Relaxed crystal structures

KGdS4 (P4/nbm), relaxed in r2SCAN:
{"group": "P4/nbm", "origin": 2, "cell": {"a": 5.968, "c": 7.949}, "sites": [["K", "2a", 0.25, 0.25, 0], ["Gd", "2b", 0.25, 0.25, 0.5], ["S", "8m", 0.1253, 0.8747, 0.2924]]}

K2SCl6 (Fm-3m), relaxed in r2SCAN:
{"group": "Fm-3m", "cell": {"a": 9.754}, "sites": [["K", "8c", 0.25, 0.25, 0.25], ["S", "4a", 0, 0, 0], ["Cl", "24e", 0.2385, 0, 0]]}

KSCl5 (C2), relaxed in r2SCAN:
{"group": "C2", "cell": {"a": 11.425, "b": 5.099, "c": 6.981, "beta": 113.46}, "sites": [["K", "2b", 0, 0.49, 0.5], ["S", "2a", 0, 0.0114, 0], ["Cl", "2a", 0, 0.4135, 0], ["Cl", "4c", 0.1342, 0.9869, 0.8265], ["Cl", "4c", 0.1694, 0.9829, 0.3198]]}

KSCl6 (R-3m), relaxed in r2SCAN:
{"group": "R-3m", "cell": {"a": 9.553, "c": 7.768}, "sites": [["K", "3a", 0, 0, 0], ["S", "3b", 0, 0, 0.5], ["Cl", "18h", 0.1108, 0.8892, 0.6685]]}

KS2Cl7 (P-1), relaxed in r2SCAN:
{"group": "P-1", "cell": {"a": 5.71, "b": 6.977, "c": 7.559, "alpha": 71.2, "beta": 83.31, "gamma": 87.8}, "sites": [["K", "1a", 0, 0, 0], ["S", "2i", 0.3407, 0.5591, 0.7775], ["Cl", "1c", 0, 0.5, 0], ["Cl", "2i", 0.2136, 0.8278, 0.596], ["Cl", "2i", 0.2313, 0.3653, 0.6356], ["Cl", "2i", 0.4922, 0.7654, 0.9699]]}

KSCl5 (C2), relaxed in HSE06:
{"group": "C2", "cell": {"a": 11.972, "b": 5.234, "c": 7.164, "beta": 116.02}, "sites": [["K", "2b", 0, 0.49, 0.5], ["S", "2a", 0, 0.0023, 0], ["Cl", "2a", 0, 0.3888, 0], ["Cl", "4c", 0.1211, 0.9859, 0.8267], ["Cl", "4c", 0.1706, 0.9792, 0.312]]}

KSCl5 (P1), relaxed in r2SCAN:
{"group": "P1", "cell": {"a": 6.185, "b": 7.035, "c": 5.29, "alpha": 92.34, "beta": 103.6, "gamma": 114.3}, "sites": [["K", "1a", 0.48, 0.5, 0.52], ["S", "1a", 0.4543, -0.0153, 0.0255], ["Cl", "1a", 0.2888, 0.8636, 0.3183], ["Cl", "1a", 0.2388, 0.1868, 0.9232], ["Cl", "1a", 0.6758, 0.7864, 0.0838], ["Cl", "1a", 0.7629, 0.2531, 0.2712], ["Cl", "1a", 0.091, 0.6626, 0.6974]]}
